Relaxed point defects in Cu2B2SeS3 (C2)

Each is one defect in a periodic cell, named by the atoms that it adds and removes. Nearby atoms may have rearranged, and its site needn't be the most stable one. Unless it was free, the lattice is the bulk crystal's, which may come from another functional.

Cl in place of one S atom (B16ClCu16S23Se8, charge +1), loosely relaxed in r2SCAN:
64
Lattice="-4.873 0 8.9965 -10.4371 0 -0.0126 -2.4365 -10.0265 4.4983" pbc="T T T"
Cu -1.79 -0.072 0.548
S -8.578 -1.155 1.354
B -10.04 -2.391 1.698
S -1.215 -1.428 2.23
S -6.419 -3.938 2.266
B -8.041 -4.901 2.735
B -2.821 -2.387 2.76
S -9.508 -3.663 3.069
S -4.295 -1.161 3.118
S -4.297 -6.203 3.153
Cu -11.239 -4.901 3.702
Cu -5.995 -7.523 3.913
Cu -5.953 -2.496 3.93
Cu -11.169 -0.013 3.902
Se -2.516 -8.593 4.438
Se -7.697 -5.965 4.494
Se -12.869 -3.45 4.515
Se -7.66 -0.954 4.465
Cu -9.27 -7.643 4.986
Cu -9.385 -2.457 4.972
Cu -4.096 -5.038 5.092
Cl -11.154 -6.362 5.776
S -5.742 -3.691 5.846
S -5.803 -8.685 5.855
S -10.998 -1.153 5.851
B -12.562 -7.566 6.143
B -7.256 -9.906 6.245
B -7.176 -4.914 6.234
B -12.46 -2.343 6.244
S -8.837 -3.894 6.587
S -8.878 -8.936 6.74
S -14.076 -6.486 6.712
S -3.663 -1.413 6.734
B -10.491 -9.918 7.229
B -5.266 -7.427 7.236
B -5.269 -2.415 7.237
S -11.957 -8.7 7.593
S -6.72 -6.174 7.61
S -11.931 -3.626 7.639
S -6.789 -1.222 7.582
B -10.18 -4.27 7.748
Cu -8.41 -7.485 8.408
Cu -13.572 -5.054 8.388
Cu -8.535 -2.626 8.366
Cu -13.607 -0.012 8.407
Se -4.871 -8.484 8.973
Se -10.038 -5.833 8.997
Se -4.859 -3.477 8.97
Se -10.101 -0.93 8.981
Cu -11.788 -7.475 9.501
Cu -6.593 -10.011 9.576
Cu -6.574 -5.003 9.588
Cu -11.8 -2.494 9.62
S -8.261 -8.683 10.342
S -13.443 -6.176 10.355
S -8.217 -3.673 10.4
B -9.72 -9.92 10.717
B -14.914 -7.419 10.704
B -9.669 -4.913 10.814
S -11.314 -8.924 11.196
S -6.102 -6.479 11.233
B -12.916 -9.902 11.713
B -7.728 -7.448 11.74
S -14.407 -8.714 12.056

Cl in place of one S atom (B16ClCu16S23Se8, charge -1), loosely relaxed in r2SCAN:
64
Lattice="-4.873 0 8.9965 -10.4371 0 -0.0126 -2.4365 -10.0265 4.4983" pbc="T T T"
S -8.602 -1.183 1.364
B -10.061 -2.407 1.72
S -6.435 -3.912 2.239
S -1.227 -1.418 2.221
B -2.846 -2.384 2.741
B -8.033 -4.878 2.767
S -9.531 -3.672 3.11
S -4.31 -1.188 3.114
S -4.315 -6.178 3.152
Cu -11.171 -5.027 3.918
Cu -5.95 -2.495 3.924
Cu -5.937 -7.592 4.005
Se -12.845 -8.451 4.52
Se -7.598 -5.921 4.505
Se -12.833 -3.438 4.466
Se -7.647 -0.938 4.51
Cu -4.154 -4.887 4.981
Cu -9.364 -2.465 5.036
Cu -4.19 -9.911 5.131
Cu -9.262 -7.535 5.058
S -10.86 -6.16 5.843
S -11.019 -1.13 5.839
S -5.75 -3.613 5.855
S -5.937 -8.691 5.994
B -7.311 -10 6.181
B -12.286 -7.364 6.194
B -7.24 -4.817 6.243
B -12.465 -2.373 6.219
S -8.917 -9.025 6.683
Cl -13.854 -6.425 6.694
S -8.858 -3.859 6.712
S -14.073 -1.399 6.716
B -10.492 -9.921 7.215
B -5.248 -2.366 7.245
B -10.409 -4.89 7.253
S -11.899 -8.655 7.591
B -6.215 -7.793 7.64
S -6.834 -5.99 7.645
S -11.935 -3.685 7.569
S -6.727 -1.163 7.669
Cu -13.571 -10.014 8.356
Cu -8.059 -7.995 8.421
Cu -8.37 -2.526 8.435
Cu -13.602 -0.007 8.419
Cu -13.52 -4.881 8.589
Se -10.113 -1.018 8.944
Se -15.179 -8.404 8.98
Se -10.01 -5.983 8.99
Se -4.898 -3.463 8.991
Cu -6.532 -9.92 9.5
Cu -11.846 -2.549 9.534
Cu -11.76 -7.494 9.57
Cu -6.608 -4.982 9.626
S -13.423 -6.18 10.41
S -8.238 -3.667 10.387
S -8.245 -8.706 10.475
B -14.92 -7.426 10.74
B -9.711 -4.902 10.741
B -9.709 -9.919 10.809
S -6.101 -6.441 11.246
S -11.317 -8.941 11.26
B -12.932 -9.918 11.732
B -7.717 -7.399 11.794
S -14.379 -8.682 12.126

Cl in place of one S atom (B16ClCu16S23Se8, atomic moments summing to 0.6 μB), loosely relaxed in r2SCAN:
64
Lattice="-4.873 0 8.9965 -10.4371 0 -0.0126 -2.4365 -10.0265 4.4983" pbc="T T T"
S -8.586 -1.176 1.372
B -10.052 -2.389 1.735
S -6.431 -3.942 2.231
S -1.227 -1.409 2.237
B -8.04 -4.898 2.753
B -2.842 -2.387 2.752
S -4.295 -6.188 3.137
S -9.516 -3.67 3.111
S -4.319 -1.194 3.124
Cu -11.166 -5.001 3.919
Cu -5.956 -2.531 3.928
Cu -5.929 -7.57 3.995
Se -12.851 -8.464 4.502
Se -7.61 -5.94 4.498
Se -12.837 -3.438 4.474
Se -7.648 -0.954 4.502
Cu -4.152 -4.899 4.983
Cu -4.181 -9.926 5.137
Cu -9.266 -7.549 5.056
Cu -9.366 -2.48 5.052
S -10.864 -6.163 5.828
S -11.013 -1.131 5.841
S -5.76 -3.643 5.874
S -5.943 -8.695 5.977
B -7.317 -10.004 6.199
B -12.294 -7.366 6.182
B -7.262 -4.841 6.222
B -12.457 -2.381 6.222
S -8.899 -9.007 6.711
Cl -13.85 -6.434 6.695
S -8.854 -3.878 6.724
S -14.068 -1.424 6.741
B -10.489 -9.929 7.24
B -10.419 -4.9 7.24
B -5.252 -2.378 7.262
S -11.913 -8.662 7.588
B -6.167 -7.761 7.593
S -11.923 -3.691 7.572
S -6.711 -1.141 7.645
S -6.736 -5.987 7.663
Cu -13.596 -9.992 8.373
Cu -8.19 -7.649 8.367
Cu -8.362 -2.496 8.426
Cu -13.602 -0.008 8.423
Cu -13.516 -4.869 8.591
Se -15.286 -8.447 8.994
Se -10.037 -5.995 8.981
Se -4.892 -3.457 9.009
Se -10.12 -1.009 8.955
Cu -11.836 -2.554 9.545
Cu -6.549 -10.021 9.575
Cu -11.785 -7.525 9.568
Cu -6.589 -4.979 9.664
S -8.215 -8.693 10.405
S -13.438 -6.197 10.388
S -8.235 -3.661 10.379
B -14.934 -7.422 10.747
B -9.691 -4.912 10.738
B -9.688 -9.911 10.759
S -11.296 -8.939 11.261
S -16.524 -6.439 11.254
B -12.919 -9.919 11.735
B -7.697 -7.411 11.77
S -14.38 -8.691 12.12

Cl in place of one S atom (B16ClCu16S23Se8, charge +1), relaxed in HSE06:
64
Lattice="-4.873 0 8.9965 -10.4371 0 -0.0126 -2.4365 -10.0265 4.4983" pbc="T T T"
S -8.586 -1.162 1.386
B -10.045 -2.373 1.734
S -6.434 -3.963 2.225
S -1.234 -1.43 2.233
B -8.051 -4.9 2.73
B -2.84 -2.393 2.746
S -4.283 -6.191 3.097
S -9.5 -3.661 3.079
S -4.314 -1.197 3.092
Cu -11.156 -4.986 3.911
Cu -5.967 -2.539 3.938
Cu -5.944 -7.545 3.954
Se -12.859 -8.436 4.481
Se -7.628 -5.932 4.476
Se -12.848 -3.425 4.467
Se -7.651 -0.931 4.495
Cu -9.265 -7.567 5.042
Cu -4.161 -4.921 4.975
Cu -9.369 -2.479 5.047
Cu -4.151 -9.951 5.11
Cu -4.149 -0.05 5.062
S -10.867 -6.168 5.829
S -11.029 -1.13 5.845
S -5.787 -3.685 5.912
S -5.95 -8.683 5.957
B -7.326 -10.001 6.209
B -12.292 -7.366 6.166
B -7.306 -4.852 6.186
B -12.464 -2.381 6.208
S -8.88 -9.002 6.736
Cl -13.836 -6.458 6.698
S -8.862 -3.898 6.727
S -14.078 -1.452 6.737
B -10.492 -9.926 7.248
B -10.435 -4.898 7.216
B -5.266 -2.38 7.26
B -5.972 -7.656 7.51
S -11.904 -3.674 7.542
S -11.909 -8.655 7.568
S -6.707 -1.134 7.605
S -6.735 -6.037 7.66
Cu -13.606 -9.993 8.363
Cu -8.298 -7.503 8.372
Cu -8.369 -2.483 8.425
Cu -13.614 -0.002 8.415
Cu -13.512 -4.859 8.56
Se -4.902 -8.448 8.994
Se -10.064 -5.954 8.965
Se -4.879 -3.419 9.002
Se -10.124 -0.97 8.95
Cu -11.823 -2.541 9.544
Cu -11.777 -7.523 9.561
Cu -6.566 -4.951 9.661
S -8.227 -8.678 10.38
S -13.456 -6.199 10.379
S -8.256 -3.658 10.387
B -9.69 -9.906 10.732
B -14.944 -7.401 10.747
B -9.692 -4.911 10.731
S -11.298 -8.959 11.248
S -16.525 -6.445 11.247
B -12.924 -9.916 11.721
B -7.692 -7.408 11.743
S -14.383 -8.69 12.08

Cl in place of one S atom (B16ClCu16S23Se8, atomic moments summing to 0.6 μB), relaxed in HSE06:
64
Lattice="-4.873 0 8.9965 -10.4371 0 -0.0126 -2.4365 -10.0265 4.4983" pbc="T T T"
S -8.598 -1.173 1.393
B -10.054 -2.386 1.734
S -6.432 -3.959 2.233
S -1.235 -1.434 2.236
B -8.042 -4.9 2.749
B -2.845 -2.391 2.759
S -4.288 -6.197 3.119
S -9.503 -3.665 3.086
S -4.308 -1.191 3.11
Cu -11.155 -5.001 3.92
Cu -5.959 -2.523 3.932
Cu -5.94 -7.576 3.992
Se -12.851 -8.438 4.504
Se -7.604 -5.918 4.495
Se -12.842 -3.427 4.478
Se -7.647 -0.93 4.502
Cu -4.154 -4.926 4.999
Cu -9.368 -2.475 5.046
Cu -4.18 -9.925 5.134
Cu -9.247 -7.552 5.053
S -10.858 -6.167 5.846
S -5.774 -3.645 5.894
S -11.032 -1.134 5.852
S -5.974 -8.695 5.998
B -7.324 -10.014 6.199
B -12.288 -7.361 6.184
B -7.27 -4.842 6.219
B -12.461 -2.385 6.222
S -8.897 -9.028 6.716
Cl -13.841 -6.471 6.712
S -8.856 -3.887 6.724
S -14.071 -1.446 6.744
B -10.491 -9.928 7.244
B -10.414 -4.9 7.238
B -5.255 -2.379 7.261
S -11.906 -3.69 7.55
S -11.899 -8.657 7.573
B -6.163 -7.743 7.59
S -6.7 -1.14 7.627
S -6.723 -5.976 7.652
Cu -13.606 -9.99 8.364
Cu -8.203 -7.638 8.369
Cu -8.359 -2.498 8.436
Cu -13.608 -0.002 8.423
Cu -13.512 -4.879 8.574
Se -10.123 -0.995 8.949
Se -15.289 -8.423 8.988
Se -10.021 -5.972 8.975
Se -4.88 -3.431 9.005
Cu -11.836 -2.549 9.545
Cu -6.538 -10.022 9.572
Cu -11.762 -7.514 9.57
Cu -6.581 -4.966 9.667
S -8.229 -8.691 10.42
S -13.446 -6.2 10.406
S -8.255 -3.662 10.406
B -14.935 -7.423 10.745
B -9.695 -4.92 10.741
B -9.689 -9.914 10.757
S -11.302 -8.966 11.259
S -16.524 -6.457 11.256
B -12.925 -9.926 11.731
B -7.694 -7.413 11.766
S -14.371 -8.691 12.099

Cl in place of one S atom (B16ClCu16S23Se8, charge -1), relaxed in HSE06:
64
Lattice="-4.873 0 8.9965 -10.4371 0 -0.0126 -2.4365 -10.0265 4.4983" pbc="T T T"
S -8.619 -1.183 1.38
B -10.068 -2.404 1.717
S -6.434 -3.931 2.237
S -1.237 -1.44 2.22
B -2.85 -2.389 2.747
B -8.033 -4.881 2.759
S -4.309 -6.18 3.133
S -9.512 -3.664 3.084
S -4.298 -1.186 3.103
Cu -11.162 -5.017 3.911
Cu -5.95 -2.494 3.929
Cu -5.944 -7.593 4.012
Se -12.848 -8.425 4.517
Se -7.589 -5.894 4.498
Se -12.833 -3.417 4.472
Se -7.644 -0.916 4.505
Cu -4.153 -4.903 5
Cu -9.369 -2.456 5.032
Cu -4.196 -9.9 5.134
Cu -9.233 -7.526 5.054
S -10.849 -6.155 5.855
S -5.766 -3.612 5.88
S -11.039 -1.131 5.859
S -5.973 -8.694 6.018
B -7.321 -10.013 6.184
B -12.276 -7.355 6.189
B -7.247 -4.82 6.237
B -12.472 -2.373 6.223
S -8.921 -9.048 6.676
Cl -13.837 -6.455 6.703
S -8.859 -3.867 6.712
S -3.644 -1.415 6.723
B -10.495 -9.928 7.217
B -5.249 -2.366 7.248
B -10.403 -4.889 7.254
S -11.918 -3.684 7.548
S -11.888 -8.654 7.566
B -6.218 -7.786 7.644
S -6.842 -5.989 7.634
S -6.712 -1.158 7.656
Cu -13.578 -10.017 8.357
Cu -8.076 -8.008 8.433
Cu -8.367 -2.52 8.444
Cu -13.62 -0.001 8.415
Cu -13.51 -4.898 8.581
Se -10.118 -1.004 8.939
Se -15.162 -8.36 8.963
Se -9.995 -5.968 8.983
Se -4.886 -3.445 8.986
Cu -6.503 -9.901 9.489
Cu -11.845 -2.539 9.535
Cu -11.746 -7.501 9.569
Cu -6.6 -4.987 9.623
S -13.433 -6.19 10.432
S -8.251 -3.671 10.409
S -8.261 -8.714 10.504
B -14.923 -7.432 10.743
B -9.712 -4.909 10.738
B -9.715 -9.928 10.805
S -11.322 -8.968 11.263
S -6.101 -6.464 11.25
B -12.939 -9.922 11.735
B -7.717 -7.398 11.791
S -14.373 -8.685 12.113

One Cu vacancy (B16Cu15S24Se8), relaxed in r2SCAN:
63
Lattice="-4.873 0 8.9965 -10.4371 0 -0.0126 7.3095 -10.0265 -13.4948" pbc="T T T"
B 2.488 -9.906 -11.745
S 0.868 -8.933 -11.251
B -0.78 -9.877 -10.76
S -2.266 -8.708 -10.409
Cu 1.364 -7.518 -9.572
Se -5.422 -8.514 -9.029
Cu -2.078 -7.547 -8.472
Cu 3.235 -9.975 -8.439
S 1.531 -8.688 -7.633
S -3.705 -6.175 -7.627
B 0.045 -9.907 -7.264
B -5.186 -7.42 -7.294
S -1.576 -8.94 -6.765
S 3.654 -6.43 -6.755
B -3.203 -9.935 -6.274
B 2.047 -7.403 -6.253
B -3.184 -4.89 -6.252
S -4.646 -8.677 -5.879
S 0.571 -6.18 -5.881
Cu -6.301 -10.019 -5.082
Cu -1.079 -7.534 -5.073
Cu -6.296 -5.004 -5.087
Se 2.431 -8.462 -4.501
Se -2.775 -5.96 -4.501
Se -8.004 -3.455 -4.502
Cu -4.483 -7.515 -3.936
Cu 0.731 -5.008 -3.931
S -0.914 -8.681 -3.115
S -6.13 -6.163 -3.141
S -0.925 -3.662 -3.127
B -7.583 -7.406 -2.75
B -2.386 -4.893 -2.748
B -7.583 -2.375 -2.748
S -9.213 -6.424 -2.269
S -4.001 -3.912 -2.255
B -5.609 -4.893 -1.752
B -0.369 -7.418 -1.707
B -0.392 -2.382 -1.745
S -1.851 -6.181 -1.367
S -7.079 -3.675 -1.371
S -1.859 -1.152 -1.371
Cu -8.731 -5.015 -0.579
Cu -3.511 -2.496 -0.572
Se -5.228 -5.974 -0.007
Se -10.436 -3.452 -0.012
Se -5.22 -0.946 -0.003
Cu -1.707 -5.003 0.569
Cu -6.927 -2.496 0.571
Cu -1.694 -0.014 0.609
S -3.356 -3.666 1.375
S -8.585 -1.163 1.363
B -4.824 -4.895 1.737
B -10.08 -2.367 1.745
S -6.436 -3.92 2.246
S -11.636 -1.389 2.304
B -2.792 -2.371 2.751
S -9.518 -3.661 3.119
S -4.287 -1.158 3.13
Cu -5.954 -2.485 3.918
Se -7.675 -0.942 4.483
Cu -9.4 -2.475 5.075
S -11.06 -1.134 5.835
S -3.657 -1.413 6.744
